Relaxed crystal structures

Ba2NdV3O11 (P21/c), relaxed in HSE06:
{"group": "P2_1/c", "cell": {"a": 12.457, "b": 7.742, "c": 11.262, "beta": 103.14}, "sites": [["Ba", "4e", 0.052, 0.2458, 0.3883], ["Ba", "4e", 0.2647, 0.7272, 0.9409], ["Nd", "4e", 0.4978, 0.0008, 0.2094], ["V", "4e", 0.1819, 0.0205, 0.171], ["V", "4e", 0.1853, 0.0209, 0.6718], ["V", "4e", 0.4055, 0.2516, 0.9767], ["O", "4e", 0.1105, 0.5582, 0.767], ["O", "4e", 0.1146, 0.5606, 0.0406], ["O", "4e", 0.1232, 0.5525, 0.5338], ["O", "4e", 0.1273, 0.5537, 0.2796], ["O", "4e", 0.1652, 0.2501, 0.6665], ["O", "4e", 0.2877, 0.1427, 0.4474], ["O", "4e", 0.3123, 0.5532, 0.7119], ["O", "4e", 0.3162, 0.5495, 0.1972], ["O", "4e", 0.3869, 0.0348, 0.9753], ["O", "4e", 0.4829, 0.2121, 0.3691], ["O", "4e", 0.485, 0.2091, 0.6217]]}

Nd3WO6(BO3) (P63), relaxed in HSE06:
{"group": "P6_3", "cell": {"a": 8.702, "c": 5.527}, "sites": [["Nd", "6c", 0.0825, 0.3583, 0], ["W", "2b", "1/3", "2/3", 0.4588], ["B", "2a", 0, 0, 0.3397], ["O", "6c", 0.0457, 0.175, 0.3478], ["O", "6c", 0.1393, 0.6204, 0.234], ["O", "6c", 0.2027, 0.7316, 0.6598]]}

KNdO2 (R-3m), relaxed in HSE06:
{"group": "R-3m", "cell": {"a": 3.62, "c": 18.79}, "sites": [["K", "3a", 0, 0, 0], ["Nd", "3b", 0, 0, 0.5], ["O", "6c", 0, 0, 0.2305]]}

Nd2MgSnO6 (P21/c), relaxed in HSE06:
{"group": "P2_1/c", "cell": {"a": 5.527, "b": 5.749, "c": 9.648, "beta": 124.64}, "sites": [["Nd", "4e", 0.233, 0.0573, 0.7495], ["Mg", "2a", 0, 0, 0], ["Sn", "2d", 0.5, 0, 0.5], ["O", "4e", 0.1487, 0.1991, 0.4463], ["O", "4e", 0.2465, 0.7046, 0.4442], ["O", "4e", 0.3559, 0.0365, 0.2521]]}

LiNdO2 (P21/c), relaxed in HSE06:
{"group": "P2_1/c", "cell": {"a": 5.75, "b": 6.071, "c": 5.768, "beta": 102.34}, "sites": [["Li", "4e", 0.1645, 0.1404, 0.1866], ["Nd", "4e", 0.2982, 0.5697, 0.1973], ["O", "4e", 0.073, 0.632, 0.7975], ["O", "4e", 0.4118, 0.2385, 0.9844]]}

NdAlGe2O7 (P21/c), relaxed in HSE06:
{"group": "P2_1/c", "cell": {"a": 7.26, "b": 6.53, "c": 12.758, "beta": 117.68}, "sites": [["Nd", "4e", 0.238, 0.1473, 0.4732], ["Al", "4e", 0.2133, 0.1019, 0.7297], ["Ge", "4e", 0.2093, 0.6575, 0.4502], ["Ge", "4e", 0.3032, 0.5894, 0.7195], ["O", "4e", 0.0061, 0.6616, 0.9146], ["O", "4e", 0.1618, 0.6827, 0.1881], ["O", "4e", 0.2023, 0.0508, 0.8641], ["O", "4e", 0.2255, 0.1164, 0.2766], ["O", "4e", 0.2487, 0.5041, 0.5733], ["O", "4e", 0.4064, 0.676, 0.9754], ["O", "4e", 0.4276, 0.1203, 0.6974]]}
